Relaxed structures from a DFT study of interstitial C at the metastable form of the coincidence interface of Si-terminated NiSi2(111) with N-terminated TiN(111)

They can include metastable forms and reference structures, such as a clean host or a free molecule. Learned potentials proposed many of the starting structures, and made any amorphous part.

A slab (CN48Ni36Si72Ti36), relaxed in r2SCAN with the first 45 atoms held:
193
Lattice="9.52 3.2978 0 -7.616 6.5957 0 0 0 37.06" pbc="T T F"
Ti 0.23 1.734 12.432
Ti 2.212 3.739 12.417
Ti -0.53 4.455 12.404
Ti -3.425 4.989 12.533
Ti -6.394 5.539 12.548
Ti -2.58 2.3 12.554
Ti 7.956 2.834 12.62
Ti 5.018 3.283 12.619
Ti 4.136 5.991 12.556
Ti 1.374 6.605 12.563
Ti -1.523 7.114 12.591
Ti -4.482 7.619 12.559
N 1.815 2.122 13.595
N -0.968 2.896 13.588
N 1.079 4.915 13.586
N 6.617 3.94 13.657
N -1.768 5.422 13.721
N 0.097 7.712 13.653
N -2.883 8.163 13.653
N 0.018 0.171 13.757
N -3.869 3.402 13.806
N 3.673 4.339 13.753
N -4.79 5.954 13.805
N 2.978 7.175 13.816
Si -5.063 4.414 14.689
Si 0.92 1.249 14.901
Si -1.271 4.122 14.89
Si 2.285 4.577 14.89
Si 6.45 4.294 15.331
Si 0.495 7.688 15.328
Si -3.096 7.839 15.33
Ni -3.22 3.271 15.869
Ni -4.995 6.576 15.873
Ni 2.54 6.683 15.871
Ni 0.652 3.313 16.087
Ni 8.339 3.252 16.106
Ni 4.474 3.402 16.109
Ni -1.339 6.583 16.13
Si -1.232 2.18 16.622
Si 2.574 2.246 16.631
Si 0.606 5.511 16.635
Si 6.363 2.216 16.683
Si -3.17 5.428 16.709
Si 4.391 5.565 16.71
Si 2.633 8.836 16.715
N 0.004 0.007 6.516
N 4.776 1.658 6.526
N 1.918 2.203 6.501
N -0.952 2.756 6.5
N -3.806 3.307 6.519
N 6.666 3.853 6.528
N 3.822 4.406 6.516
N 0.963 4.965 6.5
N -1.897 5.513 6.512
N -4.75 6.053 6.518
N 2.866 7.161 6.52
N 0.007 7.715 6.527
Ti 1.592 0.561 7.322
Ti -1.262 1.107 7.331
Ti 3.501 2.76 7.33
Ti 0.643 3.309 7.298
Ti -2.212 3.861 7.318
Ti -5.069 4.408 7.335
Ti 5.407 4.957 7.342
Ti 2.549 5.505 7.322
Ti -0.311 6.059 7.326
Ti -3.168 6.612 7.337
Ti 1.592 8.252 7.342
Ti 6.355 2.209 7.362
N 0.315 1.654 8.839
N 2.24 3.851 8.838
N -0.625 4.419 8.835
N -2.55 2.21 8.867
N 7.932 2.768 8.886
N 5.084 3.298 8.885
N -3.481 4.96 8.879
N -6.343 5.509 8.883
N 4.133 6.053 8.883
N 1.288 6.622 8.866
N -1.567 7.162 8.881
N -4.427 7.689 8.865
Ti 0.003 0.01 10.014
Ti 1.913 2.191 9.978
Ti -0.96 2.764 9.973
Ti -3.813 3.312 10.035
Ti 3.82 4.406 10.013
Ti 0.975 4.97 9.973
Ti -1.896 5.513 9.998
Ti -4.752 6.046 10.036
Ti 2.873 7.166 10.043
Ti 6.653 3.863 10.066
Ti 0.024 7.722 10.061
Ti -2.845 8.239 10.06
N 1.58 0.55 11.249
N 0.642 3.308 11.178
N -2.216 3.877 11.239
N 2.562 5.499 11.249
N 6.355 2.213 11.346
N 3.509 2.708 11.268
N -5.07 4.407 11.297
N 8.212 4.426 11.269
N 5.385 4.945 11.3
N -0.27 6.092 11.258
N -3.146 6.6 11.29
N 1.591 8.277 11.3
Si -3.195 3.295 18.175
Si -5.031 6.577 18.18
Si 2.564 6.649 18.178
Si 0.657 3.312 18.301
Si 8.322 3.317 18.313
Si 4.426 3.358 18.317
Si -1.278 6.56 18.329
Ni -1.289 2.227 19.026
Ni 2.567 2.161 19.035
Ni 6.361 2.215 19.013
Ni 0.685 5.544 19.031
Ni -3.181 5.46 19.079
Ni 4.431 5.551 19.085
Ni 2.595 8.809 19.087
Si 0.64 1.121 19.798
Si -1.237 4.415 19.791
Si 2.547 4.393 19.786
Si 6.346 4.421 19.791
Si -3.151 7.678 19.802
Si 0.662 7.725 19.806
Si -5.067 4.413 19.867
Si -1.26 2.218 21.355
Si 2.565 2.182 21.362
Si 6.357 2.217 21.354
Si -3.171 5.487 21.383
Si 0.663 5.531 21.355
Si 4.446 5.529 21.388
Si 2.566 8.804 21.39
Ni 0.639 1.113 22.141
Ni -1.23 4.425 22.12
Ni 2.543 4.385 22.112
Ni 6.359 4.417 22.122
Ni -3.141 7.681 22.138
Ni 0.637 7.728 22.15
Ni -5.073 4.416 22.211
Si -3.141 3.321 22.901
Si 0.642 3.303 22.92
Si 4.459 3.294 22.881
Si 8.258 3.322 22.926
Si -5.062 6.624 22.947
Si 2.532 6.592 22.901
Si -1.243 6.607 22.952
Si 0.65 1.1 24.496
Si -5.074 4.428 24.513
Si -1.244 4.424 24.468
Si 2.541 4.375 24.454
Si 6.371 4.411 24.455
Si -3.138 7.69 24.486
Si 0.641 7.717 24.492
Ni -3.14 3.335 25.195
Ni 0.635 3.288 25.243
Ni 4.474 3.296 25.167
Ni 2.518 6.573 25.195
Ni 8.262 3.322 25.265
Ni -5.051 6.639 25.275
Ni -1.234 6.597 25.295
Si 4.459 5.5 25.899
Si 2.585 8.775 26.003
Si -1.3 2.208 26.062
Si 2.595 2.235 26.077
Si 6.365 2.213 26.057
Si -3.164 5.532 26.076
Si 0.648 5.472 26.1
Si 0.569 3.156 27.538
Si -3.198 3.392 27.545
Si 4.532 3.322 27.553
Si 8.392 3.306 27.62
Si 2.508 6.546 27.573
Si -1.211 6.575 27.69
Si -5.114 6.71 27.766
Ni 4.46 5.525 28.091
Ni 2.685 2.38 28.346
Ni 2.557 8.688 28.261
Ni -1.19 8.763 28.317
Ni -1.457 2.23 28.354
Ni 0.669 5.345 28.415
Ni -3.166 5.55 28.354
Ni 0.7 1.185 28.854
Si -1.341 4.389 29.136
Si -3.124 7.746 29.064
Si 4.455 7.675 29.101
C 7.441 3.694 29.248
Si 0.701 7.536 29.154
Si 2.718 4.531 29.26
Si 6.058 4.801 29.437
Si 0.778 3.18 30.008
Si 1.364 9.67 30.209
Si 4.299 5.785 30.636

A slab (CN48Ni36Si72Ti36), relaxed in r2SCAN with the first 45 atoms held:
193
Lattice="9.52 3.2978 0 -7.616 6.5957 0 0 0 37.06" pbc="T T F"
Ti 0.23 1.734 12.432
Ti 2.212 3.739 12.417
Ti -0.53 4.455 12.404
Ti -3.425 4.989 12.533
Ti -6.394 5.539 12.548
Ti -2.58 2.3 12.554
Ti 7.956 2.834 12.62
Ti 5.018 3.283 12.619
Ti 4.136 5.991 12.556
Ti 1.374 6.605 12.563
Ti -1.523 7.114 12.591
Ti -4.482 7.619 12.559
N 1.815 2.122 13.595
N -0.968 2.896 13.588
N 1.079 4.915 13.586
N 6.617 3.94 13.657
N -1.768 5.422 13.721
N 0.097 7.712 13.653
N -2.883 8.163 13.653
N 0.018 0.171 13.757
N -3.869 3.402 13.806
N 3.673 4.339 13.753
N -4.79 5.954 13.805
N 2.978 7.175 13.816
Si -5.063 4.414 14.689
Si 0.92 1.249 14.901
Si -1.271 4.122 14.89
Si 2.285 4.577 14.89
Si 6.45 4.294 15.331
Si 0.495 7.688 15.328
Si -3.096 7.839 15.33
Ni -3.22 3.271 15.869
Ni -4.995 6.576 15.873
Ni 2.54 6.683 15.871
Ni 0.652 3.313 16.087
Ni 8.339 3.252 16.106
Ni 4.474 3.402 16.109
Ni -1.339 6.583 16.13
Si -1.232 2.18 16.622
Si 2.574 2.246 16.631
Si 0.606 5.511 16.635
Si 6.363 2.216 16.683
Si -3.17 5.428 16.709
Si 4.391 5.565 16.71
Si 2.633 8.836 16.715
N 0.004 0.007 6.516
N 4.776 1.659 6.526
N 1.918 2.204 6.501
N -0.951 2.757 6.5
N -3.806 3.308 6.519
N 6.666 3.854 6.528
N 3.822 4.407 6.516
N 0.964 4.965 6.5
N -1.897 5.513 6.512
N -4.75 6.053 6.518
N 2.866 7.162 6.52
N 0.007 7.715 6.527
Ti 1.592 0.561 7.322
Ti -1.262 1.108 7.331
Ti 3.501 2.76 7.33
Ti 0.643 3.309 7.298
Ti -2.212 3.861 7.318
Ti -5.069 4.409 7.335
Ti 5.408 4.957 7.342
Ti 2.549 5.505 7.322
Ti -0.311 6.059 7.326
Ti -3.167 6.612 7.337
Ti 1.592 8.252 7.342
Ti 6.355 2.21 7.362
N 0.315 1.654 8.839
N 2.24 3.851 8.839
N -0.625 4.42 8.835
N -2.549 2.211 8.867
N 7.933 2.769 8.886
N 5.084 3.298 8.885
N -3.481 4.96 8.879
N -6.343 5.509 8.883
N 4.133 6.053 8.883
N 1.289 6.622 8.866
N -1.567 7.162 8.881
N -4.426 7.69 8.865
Ti 0.004 0.01 10.014
Ti 1.914 2.191 9.978
Ti -0.96 2.765 9.973
Ti -3.813 3.313 10.035
Ti 3.82 4.407 10.013
Ti 0.976 4.97 9.973
Ti -1.896 5.513 9.998
Ti -4.751 6.046 10.036
Ti 2.873 7.166 10.043
Ti 6.653 3.863 10.066
Ti 0.024 7.722 10.061
Ti -2.845 8.239 10.06
N 1.581 0.55 11.249
N 0.642 3.308 11.178
N -2.215 3.877 11.238
N 2.562 5.499 11.249
N 6.355 2.213 11.345
N 3.509 2.708 11.268
N -5.07 4.408 11.297
N 8.212 4.426 11.269
N 5.385 4.945 11.3
N -0.269 6.092 11.258
N -3.146 6.6 11.29
N 1.591 8.277 11.3
Si -3.198 3.302 18.177
Si -5.032 6.578 18.181
Si 2.565 6.649 18.18
Si 0.655 3.316 18.301
Si 8.321 3.32 18.311
Si 4.424 3.358 18.316
Si -1.277 6.558 18.33
Ni -1.298 2.232 19.02
Ni 2.564 2.161 19.033
Ni 6.363 2.212 19.005
Ni 0.689 5.547 19.039
Ni -3.181 5.468 19.094
Ni 4.434 5.549 19.088
Ni 2.595 8.812 19.085
Si 0.631 1.126 19.79
Si -1.234 4.418 19.792
Si 2.55 4.391 19.79
Si 6.345 4.413 19.792
Si -3.149 7.688 19.807
Si 0.663 7.73 19.812
Si -5.068 4.413 19.866
Si -1.279 2.221 21.347
Si 6.363 2.209 21.347
Si 2.561 2.183 21.36
Si -3.168 5.497 21.399
Si 0.672 5.538 21.363
Si 4.452 5.521 21.392
Si 2.564 8.813 21.389
Ni 0.612 1.128 22.121
Ni -1.22 4.43 22.122
Ni 2.554 4.377 22.115
Ni 6.356 4.387 22.122
Ni -5.076 4.416 22.209
Ni -3.133 7.702 22.151
Ni 0.646 7.742 22.16
Si -3.136 3.3 22.861
Si 0.652 3.308 22.934
Si 4.461 3.304 22.935
Si -5.079 6.646 22.899
Si -1.233 6.618 22.948
Si 2.528 6.584 22.906
Si 8.254 3.328 22.973
Si 0.618 1.127 24.483
Si -5.094 4.427 24.508
Si -1.23 4.418 24.468
Si 2.554 4.388 24.463
Si 6.374 4.391 24.477
Si -3.13 7.734 24.498
Si 0.635 7.745 24.516
Ni -3.121 3.288 25.113
Ni 2.489 6.56 25.186
Ni -5.082 6.701 25.174
Ni 0.657 3.304 25.267
Ni 4.472 3.327 25.257
Ni 8.255 3.345 25.336
Ni -1.227 6.615 25.28
Si -3.193 5.509 25.859
Si 4.457 5.55 25.955
Si 2.57 8.794 25.963
Si -1.269 2.228 26.131
Si 6.374 2.224 26.142
Si 2.61 2.256 26.125
Si 0.615 5.489 26.155
Si -3.122 3.31 27.469
Si 0.683 3.221 27.558
Si 2.392 6.535 27.596
Si -5.151 6.886 27.644
Si 4.565 3.454 27.669
Si -1.332 6.6 27.669
Si 8.425 3.356 27.876
Ni -3.453 5.444 28.003
Ni 4.439 5.765 28.16
Ni 2.795 8.648 28.158
Ni -1.178 8.809 28.421
Ni -1.369 2.378 28.455
Ni 2.762 2.412 28.458
Ni 0.53 5.429 28.523
Ni 0.68 1.127 28.936
Si 6.254 4.559 29.193
Si -1.649 4.617 29.297
Si 2.691 4.601 29.299
Si -3.164 7.405 29.267
Si 0.825 7.754 29.256
Si 0.519 3.245 29.964
Si -4.825 4.634 30.002
C -3.167 5.578 29.993
Si 2.596 9.161 30.39
Si 4.55 5.565 30.571

A slab (CN48Ni36Si72Ti36), relaxed in r2SCAN with the first 45 atoms held:
193
Lattice="9.52 3.2978 0 -7.616 6.5957 0 0 0 37.06" pbc="T T F"
Ti 0.23 1.734 12.432
Ti 2.212 3.739 12.417
Ti -0.53 4.455 12.404
Ti -3.425 4.989 12.533
Ti -6.394 5.539 12.548
Ti -2.58 2.3 12.554
Ti 7.956 2.834 12.62
Ti 5.018 3.283 12.619
Ti 4.136 5.991 12.556
Ti 1.374 6.605 12.563
Ti -1.523 7.114 12.591
Ti -4.482 7.619 12.559
N 1.815 2.122 13.595
N -0.968 2.896 13.588
N 1.079 4.915 13.586
N 6.617 3.94 13.657
N -1.768 5.422 13.721
N 0.097 7.712 13.653
N -2.883 8.163 13.653
N 0.018 0.171 13.757
N -3.869 3.402 13.806
N 3.673 4.339 13.753
N -4.79 5.954 13.805
N 2.978 7.175 13.816
Si -5.063 4.414 14.689
Si 0.92 1.249 14.901
Si -1.271 4.122 14.89
Si 2.285 4.577 14.89
Si 6.45 4.294 15.331
Si 0.495 7.688 15.328
Si -3.096 7.839 15.33
Ni -3.22 3.271 15.869
Ni -4.995 6.576 15.873
Ni 2.54 6.683 15.871
Ni 0.652 3.313 16.087
Ni 8.339 3.252 16.106
Ni 4.474 3.402 16.109
Ni -1.339 6.583 16.13
Si -1.232 2.18 16.622
Si 2.574 2.246 16.631
Si 0.606 5.511 16.635
Si 6.363 2.216 16.683
Si -3.17 5.428 16.709
Si 4.391 5.565 16.71
Si 2.633 8.836 16.715
N 0.004 0.007 6.516
N 4.776 1.659 6.526
N 1.918 2.204 6.501
N -0.951 2.757 6.5
N -3.806 3.308 6.519
N 6.666 3.854 6.528
N 3.822 4.407 6.516
N 0.964 4.966 6.5
N -1.897 5.513 6.512
N -4.75 6.053 6.518
N 2.866 7.162 6.52
N 0.007 7.715 6.527
Ti 1.592 0.561 7.322
Ti -1.262 1.108 7.331
Ti 3.501 2.761 7.33
Ti 0.643 3.31 7.297
Ti -2.212 3.861 7.318
Ti -5.069 4.409 7.335
Ti 5.408 4.957 7.342
Ti 2.549 5.506 7.322
Ti -0.311 6.059 7.326
Ti -3.167 6.612 7.337
Ti 1.592 8.252 7.342
Ti 6.355 2.21 7.362
N 0.315 1.654 8.839
N 2.24 3.851 8.838
N -0.624 4.42 8.835
N -2.549 2.211 8.867
N 7.932 2.768 8.886
N 5.084 3.298 8.885
N -3.481 4.96 8.879
N -6.343 5.509 8.883
N 4.133 6.053 8.883
N 1.288 6.622 8.866
N -1.567 7.162 8.881
N -4.426 7.69 8.865
Ti 0.003 0.01 10.014
Ti 1.913 2.192 9.978
Ti -0.959 2.765 9.973
Ti -3.813 3.312 10.035
Ti 3.82 4.407 10.012
Ti 0.976 4.97 9.973
Ti -1.896 5.513 9.998
Ti -4.752 6.046 10.036
Ti 2.873 7.166 10.043
Ti 6.653 3.863 10.066
Ti 0.024 7.722 10.062
Ti -2.845 8.24 10.06
N 1.581 0.55 11.249
N 0.642 3.308 11.178
N -2.216 3.877 11.238
N 2.562 5.499 11.249
N 6.355 2.213 11.346
N 3.509 2.708 11.268
N -5.07 4.408 11.297
N 8.212 4.427 11.269
N 5.385 4.945 11.3
N -0.27 6.092 11.258
N -3.146 6.6 11.29
N 1.592 8.277 11.3
Si -3.196 3.301 18.178
Si -5.032 6.58 18.181
Si 2.565 6.65 18.181
Si 0.656 3.314 18.302
Si 8.324 3.321 18.312
Si 4.428 3.356 18.316
Si -1.274 6.564 18.331
Ni -1.295 2.232 19.024
Ni 2.567 2.163 19.034
Ni 6.368 2.221 19.009
Ni 0.688 5.544 19.034
Ni -3.179 5.471 19.082
Ni 4.434 5.547 19.08
Ni 2.595 8.814 19.085
Si 0.636 1.128 19.791
Si -1.236 4.419 19.792
Si 2.551 4.393 19.788
Si 6.345 4.421 19.799
Si -3.143 7.691 19.801
Si 0.664 7.727 19.809
Si -5.065 4.412 19.85
Si -1.266 2.223 21.357
Si 2.571 2.185 21.363
Si 6.371 2.219 21.355
Si -3.169 5.497 21.387
Si 0.669 5.528 21.362
Si 4.453 5.523 21.385
Si 2.568 8.811 21.391
Ni 0.635 1.129 22.123
Ni -1.232 4.43 22.116
Ni 2.556 4.381 22.111
Ni 6.359 4.413 22.135
Ni -3.123 7.699 22.132
Ni -5.073 4.409 22.178
Ni 0.648 7.725 22.15
Si -3.146 3.327 22.894
Si 0.648 3.314 22.921
Si 4.461 3.3 22.918
Si 8.268 3.321 22.932
Si -5.056 6.627 22.9
Si 2.542 6.588 22.906
Si -1.235 6.61 22.963
Si 0.667 1.108 24.501
Si -5.077 4.436 24.504
Si -1.249 4.432 24.476
Si 2.552 4.368 24.469
Si 6.368 4.414 24.476
Si -3.134 7.702 24.499
Si 0.659 7.718 24.508
Ni -3.145 3.343 25.168
Ni 0.649 3.31 25.226
Ni 4.469 3.313 25.219
Ni 8.274 3.316 25.248
Ni -5.039 6.633 25.154
Ni 2.527 6.569 25.183
Ni -1.222 6.593 25.295
Si 4.459 5.538 25.95
Si -1.287 2.218 25.991
Si 6.379 2.215 26.033
Si 2.619 8.816 26.037
Si 2.574 2.157 26.133
Si 0.665 5.483 26.107
Si -3.213 5.562 26.13
Si 0.571 3.195 27.524
Si -3.247 3.407 27.515
Si 4.448 3.325 27.584
Si 2.488 6.563 27.567
Si 8.329 3.345 27.691
Si -1.249 6.571 27.681
Ni -1.482 2.29 28.218
Ni 4.425 5.581 28.158
Ni 2.545 8.695 28.247
Ni 6.381 2.212 28.288
Ni 2.615 2.337 28.446
Ni 0.662 5.407 28.428
Ni -3.152 5.522 28.451
Ni 0.5 1.216 28.913
Si -5.148 6.655 28.948
Si -1.32 4.381 29.116
Si 6.279 4.403 29.078
Si 0.616 7.68 29.114
Si -3.056 7.794 29.112
Si 2.742 4.532 29.3
Si -4.712 4.143 29.599
Si 0.73 3.232 30.006
C -5.907 5.403 30.111
Si 1.937 9.33 30.449
Si 4.682 5.285 30.617

A slab (N48Ni36Si72Ti36), relaxed in r2SCAN with the first 45 atoms held:
192
Lattice="9.52 3.2978 0 -7.616 6.5957 0 0 0 37.06" pbc="T T F"
Ti 0.23 1.734 12.432
Ti 2.212 3.739 12.417
Ti -0.53 4.455 12.404
Ti -3.425 4.989 12.533
Ti -6.394 5.539 12.548
Ti -2.58 2.3 12.554
Ti 7.956 2.834 12.62
Ti 5.018 3.283 12.619
Ti 4.136 5.991 12.556
Ti 1.374 6.605 12.563
Ti -1.523 7.114 12.591
Ti -4.482 7.619 12.559
N 1.815 2.122 13.595
N -0.968 2.896 13.588
N 1.079 4.915 13.586
N 6.617 3.94 13.657
N -1.768 5.422 13.721
N 0.097 7.712 13.653
N -2.883 8.163 13.653
N 0.018 0.171 13.757
N -3.869 3.402 13.806
N 3.673 4.339 13.753
N -4.79 5.954 13.805
N 2.978 7.175 13.816
Si -5.063 4.414 14.689
Si 0.92 1.249 14.901
Si -1.271 4.122 14.89
Si 2.285 4.577 14.89
Si 6.45 4.294 15.331
Si 0.495 7.688 15.328
Si -3.096 7.839 15.33
Ni -3.22 3.271 15.869
Ni -4.995 6.576 15.873
Ni 2.54 6.683 15.871
Ni 0.652 3.313 16.087
Ni 8.339 3.252 16.106
Ni 4.474 3.402 16.109
Ni -1.339 6.583 16.13
Si -1.232 2.18 16.622
Si 2.574 2.246 16.631
Si 0.606 5.511 16.635
Si 6.363 2.216 16.683
Si -3.17 5.428 16.709
Si 4.391 5.565 16.71
Si 2.633 8.836 16.715
N 0.005 0.007 6.516
N 4.777 1.658 6.526
N 1.919 2.203 6.501
N -0.951 2.756 6.5
N -3.805 3.308 6.519
N 6.667 3.853 6.528
N 3.823 4.407 6.516
N 0.964 4.965 6.5
N -1.896 5.513 6.512
N -4.749 6.053 6.518
N 2.867 7.161 6.52
N 0.008 7.715 6.527
Ti 1.593 0.561 7.323
Ti -1.261 1.107 7.331
Ti 3.502 2.76 7.33
Ti 0.644 3.309 7.298
Ti -2.211 3.861 7.318
Ti -5.068 4.408 7.335
Ti 5.409 4.957 7.342
Ti 2.55 5.505 7.323
Ti -0.31 6.059 7.326
Ti -3.166 6.612 7.338
Ti 1.593 8.252 7.343
Ti 6.356 2.209 7.362
N 0.315 1.654 8.839
N 2.24 3.851 8.838
N -0.624 4.419 8.835
N -2.549 2.211 8.867
N 7.933 2.768 8.886
N 5.084 3.298 8.886
N -3.48 4.96 8.879
N -6.342 5.509 8.884
N 4.134 6.053 8.883
N 1.289 6.622 8.866
N -1.566 7.162 8.881
N -4.426 7.689 8.865
Ti 0.004 0.01 10.014
Ti 1.914 2.192 9.978
Ti -0.959 2.765 9.974
Ti -3.813 3.312 10.035
Ti 3.82 4.407 10.013
Ti 0.976 4.97 9.973
Ti -1.896 5.513 9.998
Ti -4.751 6.046 10.036
Ti 2.873 7.166 10.043
Ti 6.654 3.863 10.066
Ti 0.024 7.722 10.062
Ti -2.844 8.239 10.06
N 1.581 0.55 11.249
N 0.642 3.308 11.178
N -2.215 3.877 11.239
N 2.563 5.499 11.249
N 6.355 2.213 11.346
N 3.509 2.708 11.268
N -5.07 4.408 11.298
N 8.212 4.426 11.269
N 5.385 4.945 11.3
N -0.269 6.092 11.259
N -3.146 6.6 11.29
N 1.592 8.277 11.301
Si -3.186 3.295 18.176
Si -5.023 6.576 18.18
Si 2.571 6.646 18.178
Si 0.666 3.306 18.301
Si 8.328 3.314 18.314
Si 4.436 3.358 18.316
Si -1.267 6.557 18.33
Ni -1.281 2.224 19.03
Ni 2.58 2.162 19.034
Ni 6.367 2.212 19.014
Ni 0.697 5.534 19.029
Ni -3.172 5.46 19.079
Ni 4.441 5.55 19.084
Ni 2.604 8.807 19.08
Si 0.655 1.119 19.792
Si -1.228 4.414 19.79
Si 2.561 4.39 19.792
Si 6.353 4.418 19.794
Si -3.142 7.676 19.809
Si 0.671 7.718 19.799
Si -5.057 4.413 19.865
Si -1.246 2.218 21.358
Si 2.587 2.183 21.362
Si 6.368 2.208 21.355
Si -3.159 5.484 21.383
Si 0.683 5.518 21.354
Si 4.466 5.528 21.388
Si 2.578 8.8 21.383
Ni 0.666 1.115 22.128
Ni -1.218 4.427 22.121
Ni 2.574 4.383 22.125
Ni 6.373 4.41 22.128
Ni 0.651 7.713 22.132
Ni -5.063 4.416 22.207
Ni -3.13 7.674 22.152
Si -3.132 3.322 22.895
Si 0.661 3.306 22.907
Si 4.48 3.285 22.904
Si 8.283 3.311 22.894
Si 2.545 6.592 22.913
Si -5.05 6.618 22.96
Si -1.229 6.606 22.962
Si 0.683 1.104 24.477
Si -5.062 4.424 24.513
Si -1.23 4.432 24.469
Si 2.571 4.375 24.469
Si 6.383 4.407 24.454
Si -3.132 7.679 24.502
Si 0.655 7.7 24.472
Ni -3.131 3.338 25.185
Ni 0.659 3.295 25.22
Ni 4.499 3.278 25.209
Ni 8.3 3.307 25.198
Ni 2.528 6.578 25.215
Ni -5.049 6.621 25.304
Ni -1.222 6.605 25.318
Si 4.476 5.498 25.906
Si -1.284 2.215 26.003
Si 2.586 8.772 26.039
Si 2.596 2.217 26.087
Si 6.404 2.22 26.084
Si -3.155 5.527 26.101
Si 0.658 5.471 26.113
Si 0.579 3.169 27.508
Si 8.393 3.327 27.486
Si -3.197 3.386 27.549
Si 4.54 3.298 27.599
Si 2.518 6.527 27.589
Si -1.211 6.602 27.715
Si -5.127 6.692 27.826
Ni 4.473 5.514 28.088
Ni -1.452 2.248 28.268
Ni 2.568 8.651 28.302
Ni 2.647 2.347 28.37
Ni 6.481 2.26 28.39
Ni 0.667 5.353 28.428
Ni -3.161 5.556 28.386
Ni 0.579 1.141 28.84
Si -1.34 4.386 29.135
Si 0.691 7.569 29.138
Si 4.488 7.613 29.148
Si -3.122 7.763 29.112
Si 2.736 4.52 29.278
Si 6.22 4.504 29.267
Si 8.342 3.346 29.936
Si 0.742 3.187 29.963
Si 4.475 5.602 30.564
